Relaxed crystal structures

SrTi2O5 (Cmmm), relaxed in r2SCAN:
{"group": "Cmmm", "cell": {"a": 3.934, "b": 12.238, "c": 3.821}, "sites": [["Sr", "2c", 0.5, 0, 0.5], ["Ti", "4i", 0, 0.1588, 0], ["O", "2a", 0, 0, 0], ["O", "4i", 0, 0.3252, 0], ["O", "4j", 0, 0.1452, 0.5]]}

GaAlTiO5 (Amm2), relaxed in r2SCAN:
{"group": "Amm2", "cell": {"a": 9.822, "b": 3.611, "c": 9.579}, "sites": [["Ti", "2a", 0, 0, 0.184], ["Ti", "2b", 0.5, 0, 0.8211], ["Al", "4c", 0.3102, 0, 0.1436], ["Ga", "4c", 0.1954, 0, 0.8656], ["O", "2a", 0, 0, 0.7594], ["O", "2b", 0.5, 0, 0.2444], ["O", "4c", 0.1348, 0, 0.0522], ["O", "4c", 0.3708, 0, 0.9615], ["O", "4c", 0.1846, 0, 0.3084], ["O", "4c", 0.3253, 0, 0.6881]]}

MgAl2Ti3O10 (Amm2), relaxed in HSE06:
{"group": "Amm2", "cell": {"a": 9.842, "b": 3.66, "c": 9.504}, "sites": [["Mg", "2a", 0, 0, 0.196], ["Ti", "2b", 0.5, 0, 0.82], ["Al", "4c", 0.3132, 0, 0.1467], ["Ti", "4c", 0.1871, 0, 0.8722], ["O", "2a", 0, 0, 0.7914], ["O", "2b", 0.5, 0, 0.2459], ["O", "4c", 0.1449, 0, 0.0534], ["O", "4c", 0.3725, 0, 0.9623], ["O", "4c", 0.1976, 0, 0.3154], ["O", "4c", 0.3274, 0, 0.6932]]}

MgAl2Ti3O10 (Amm2), relaxed in r2SCAN:
{"group": "Amm2", "cell": {"a": 9.862, "b": 3.666, "c": 9.522}, "sites": [["Mg", "2a", 0, 0, 0.196], ["Ti", "2b", 0.5, 0, 0.8186], ["Al", "4c", 0.3134, 0, 0.146], ["Ti", "4c", 0.1869, 0, 0.8716], ["O", "2a", 0, 0, 0.7903], ["O", "2b", 0.5, 0, 0.244], ["O", "4c", 0.1445, 0, 0.0535], ["O", "4c", 0.3726, 0, 0.9619], ["O", "4c", 0.1981, 0, 0.3146], ["O", "4c", 0.3271, 0, 0.6912]]}

LiAl2Ti2NbO10 (Amm2), relaxed in r2SCAN:
{"group": "Amm2", "cell": {"a": 10.167, "b": 3.64, "c": 9.531}, "sites": [["Li", "2a", 0, 0, 0.196], ["Nb", "2b", 0.5, 0, 0.8444], ["Al", "4c", 0.2976, 0, 0.162], ["Ti", "4c", 0.1719, 0, 0.884], ["O", "2a", 0, 0, 0.8109], ["O", "2b", 0.5, 0, 0.2682], ["O", "4c", 0.1426, 0, 0.0662], ["O", "4c", 0.3733, 0, 0.9851], ["O", "4c", 0.2055, 0, 0.3334], ["O", "4c", 0.3273, 0, 0.7071]]}

ScAlTiO5 (Amm2), relaxed in r2SCAN:
{"group": "Amm2", "cell": {"a": 10.057, "b": 3.689, "c": 9.739}, "sites": [["Sc", "2a", 0, 0, 0.196], ["Sc", "2b", 0.5, 0, 0.8013], ["Al", "4c", 0.3144, 0, 0.1373], ["Ti", "4c", 0.1981, 0, 0.87], ["O", "2a", 0, 0, 0.7868], ["O", "2b", 0.5, 0, 0.2127], ["O", "4c", 0.1417, 0, 0.0493], ["O", "4c", 0.3642, 0, 0.9569], ["O", "4c", 0.1918, 0, 0.3109], ["O", "4c", 0.3136, 0, 0.6867]]}

MgAl2Ti3O10 (Cm), relaxed in r2SCAN:
{"group": "Cm", "cell": {"a": 9.543, "b": 3.677, "c": 9.841, "beta": 90.55}, "sites": [["Mg", "2a", 0.196, 0, 0], ["Al", "2a", 0.8132, 0, 0.4841], ["Al", "2a", 0.1439, 0, 0.3115], ["Ti", "2a", 0.1339, 0, 0.6675], ["Ti", "2a", 0.873, 0, 0.1908], ["Ti", "2a", 0.8665, 0, 0.8125], ["O", "2a", 0.786, 0, -0.0102], ["O", "2a", 0.2505, 0, 0.4927], ["O", "2a", 0.0513, 0, 0.1394], ["O", "2a", 0.0512, 0, 0.8508], ["O", "2a", 0.959, 0, 0.3667], ["O", "2a", 0.9498, 0, 0.6214], ["O", "2a", 0.3116, 0, 0.1896], ["O", "2a", 0.313, 0, 0.7968], ["O", "2a", 0.6908, 0, 0.3275], ["O", "2a", 0.6868, 0, 0.6581]]}

MgAl2Ti3O10 (P-1), relaxed in r2SCAN:
{"group": "P-1", "cell": {"a": 5.488, "b": 5.548, "c": 6.943, "alpha": 108.66, "beta": 108.32, "gamma": 53.77}, "sites": [["Mg", "1a", 0, 0, 0], ["Ti", "1b", 0, 0, 0.5], ["Ti", "2i", 0.6456, 0.6325, 0.2115], ["Al", "2i", 0.3713, 0.3824, 0.2837], ["O", "2i", 0.2032, 0.7962, 0.2606], ["O", "2i", 0.4429, 0.7277, 0.9426], ["O", "2i", 0.2593, 0.5794, 0.555], ["O", "2i", 0.035, 0.366, 0.1666], ["O", "2i", 0.6399, 0.9837, 0.3402]]}
